Relaxed point defects in Ir3B2 (Fdd2)

Each is one defect in a periodic cell, named by the atoms that it adds and removes. Nearby atoms may have rearranged, and its site needn't be the most stable one. Unless it was free, the lattice is the bulk crystal's, which may come from another functional.

Ga in place of one Ir atom (B32GaIr47), relaxed in r2SCAN:
80
Lattice="-10.112 0 0 5.056 6.0423 -7.7756 -5.056 -6.0423 -7.7756" pbc="T T T"
Ir -5.056 0 -13.615
B -6.723 -0.971 -12.631
Ir -2.614 -0.997 -12.63
Ir -7.498 0.997 -12.63
B -3.389 0.971 -12.631
B -9.258 -2.049 -11.685
Ir -5.129 -2.029 -11.688
Ir 0 0 -11.682
Ir -4.983 2.029 -11.688
B -0.854 2.049 -11.685
Ir -2.529 -3.024 -10.676
Ir -7.654 -1.006 -10.698
B -1.657 -0.96 -10.691
B -8.456 0.96 -10.691
Ir -2.458 1.006 -10.698
Ir 2.529 3.024 -10.676
B -10.982 -3.989 -9.724
Ir -5 -4.009 -9.726
Ir -10.17 -2.018 -9.748
B -4.176 -2.028 -9.738
Ir -5.056 0 -9.715
B -5.936 2.028 -9.738
Ir 0.058 2.018 -9.748
Ir -5.112 4.009 -9.726
B 0.87 3.989 -9.724
Ir -12.621 -5.025 -8.754
B -6.723 -0.973 -8.75
Ir -2.583 -0.991 -8.757
Ir -7.529 0.991 -8.757
B -3.389 0.973 -8.75
Ir 2.509 5.025 -8.754
B -8.439 -5.1 -8.723
Ir -7.597 -3.045 -8.74
Ir -2.515 3.045 -8.74
B -1.673 5.1 -8.723
Ir -10.059 -4.024 -7.807
B -5.947 -3.91 -7.761
B -9.254 -2.052 -7.786
Ir -5.099 -2.003 -7.799
Ir 0 0 -7.774
Ir -5.013 2.003 -7.799
B -0.859 2.052 -7.786
B -4.165 3.91 -7.761
Ir -0.053 4.024 -7.807
Ir -7.473 -5.06 -6.795
B -13.465 -5.046 -6.762
Ir -12.636 -3.019 -6.786
Ir -7.645 -1.003 -6.821
B -1.658 -0.959 -6.799
B -8.454 0.959 -6.799
Ir -2.468 1.003 -6.821
Ir 2.524 3.019 -6.786
B 3.353 5.046 -6.762
Ir -2.639 5.06 -6.795
Ir -4.97 -4.028 -5.896
Ir -10.169 -2.021 -5.854
Ir 0.057 2.021 -5.854
Ir -5.142 4.028 -5.896
B -10.962 -3.991 -5.842
B -4.19 -2.043 -5.835
Ir -5.056 0 -5.818
B -5.922 2.043 -5.835
B 0.85 3.991 -5.842
Ir -7.57 -3.035 -4.85
B -6.722 -0.979 -4.856
Ir -2.594 -0.992 -4.875
Ir -7.518 0.992 -4.875
B -3.39 0.979 -4.856
Ir -2.542 3.035 -4.85
B -9.234 -2.045 -3.9
Ir -5.11 -2.021 -3.903
Ir 0 0 -3.881
Ir -5.002 2.021 -3.903
B -0.878 2.045 -3.9
Ir -7.651 -0.984 -2.916
B -1.664 -0.986 -2.941
B -8.448 0.986 -2.941
Ir -2.461 0.984 -2.916
Ir -5.056 0 -1.945
Ga 0 0 -0.34

Ga in place of one B atom (B31GaIr48), relaxed in r2SCAN:
80
Lattice="-10.112 0 0 5.056 6.0423 -7.7756 -5.056 -6.0423 -7.7756" pbc="T T T"
Ir -5.068 -0.008 -13.594
B -6.743 -0.952 -12.664
Ir -2.595 -0.996 -12.66
Ir -7.557 1.034 -12.726
B -3.408 0.968 -12.641
Ir -5.133 -2.015 -11.684
Ir -5.01 2.025 -11.676
B -9.253 -2.062 -11.645
Ir -10.119 -0.041 -11.608
B -0.892 2.023 -11.577
Ir -12.631 -3.023 -10.693
Ir -7.66 -0.966 -10.746
B -1.679 -0.981 -10.697
B -8.439 1.015 -10.748
Ir -2.493 0.993 -10.72
Ir 2.483 3.079 -10.731
Ir -4.985 -4.031 -9.75
B -4.193 -2.048 -9.759
B -10.959 -4.008 -9.701
Ir -10.189 -2.044 -9.71
Ir -5.077 0.023 -9.74
Ir 0.072 1.986 -9.672
B -5.95 2.067 -9.742
Ir -5.114 4.01 -9.737
B 0.885 3.961 -9.643
Ir -12.587 -5.055 -8.786
B -8.431 -5.073 -8.792
Ir -7.587 -3.003 -8.768
Ir -2.616 -0.993 -8.789
B -6.752 -0.95 -8.79
Ir -7.534 1.024 -8.793
B -3.424 0.978 -8.762
Ir -2.532 3.014 -8.751
B -1.677 5.06 -8.759
Ir 2.474 5.05 -8.767
Ir -5.182 -2.038 -7.899
Ir -9.974 -4.027 -7.774
B -5.939 -4.009 -7.812
B -9.223 -2.033 -7.797
Ir -10.112 -0.011 -7.757
Ir -5.017 2.036 -7.805
B -4.196 3.985 -7.781
Ir -0.081 4.015 -7.761
Ir -5.062 6.018 -7.783
B -0.889 2.051 -7.747
Ir -12.408 -3.075 -6.977
B -13.538 -5.028 -6.849
Ir -7.552 -5.045 -6.834
Ir -7.631 -0.971 -6.837
B -1.644 -0.963 -6.844
B -8.449 0.984 -6.819
Ir -2.497 0.991 -6.831
Ir 2.509 3.028 -6.809
Ir -2.606 5.05 -6.838
B 3.382 5.071 -6.812
Ir -5.159 -4.242 -5.8
B -10.926 -3.99 -5.828
Ga -4.099 -2.154 -5.755
Ir -10.094 -2.021 -5.842
Ir -5.093 0.109 -5.824
Ir 0.055 2.02 -5.836
B -5.936 2.091 -5.823
Ir -5.122 4.025 -5.839
B 0.863 3.985 -5.823
Ir -7.6 -3.015 -4.879
B -6.7 -0.984 -4.892
Ir -7.513 0.997 -4.886
B -3.381 0.955 -4.872
Ir -2.535 3.028 -4.86
Ir -2.349 -0.899 -4.841
B -9.238 -2.065 -3.876
Ir -10.039 0.009 -3.886
Ir -4.99 2.024 -3.886
B -0.865 2.059 -3.89
Ir -5.247 -2.054 -3.709
Ir -7.648 -1.005 -2.944
B -1.596 -0.926 -2.872
B -8.417 0.986 -2.932
Ir -2.467 1.017 -2.936
Ir -5.072 0.001 -1.908
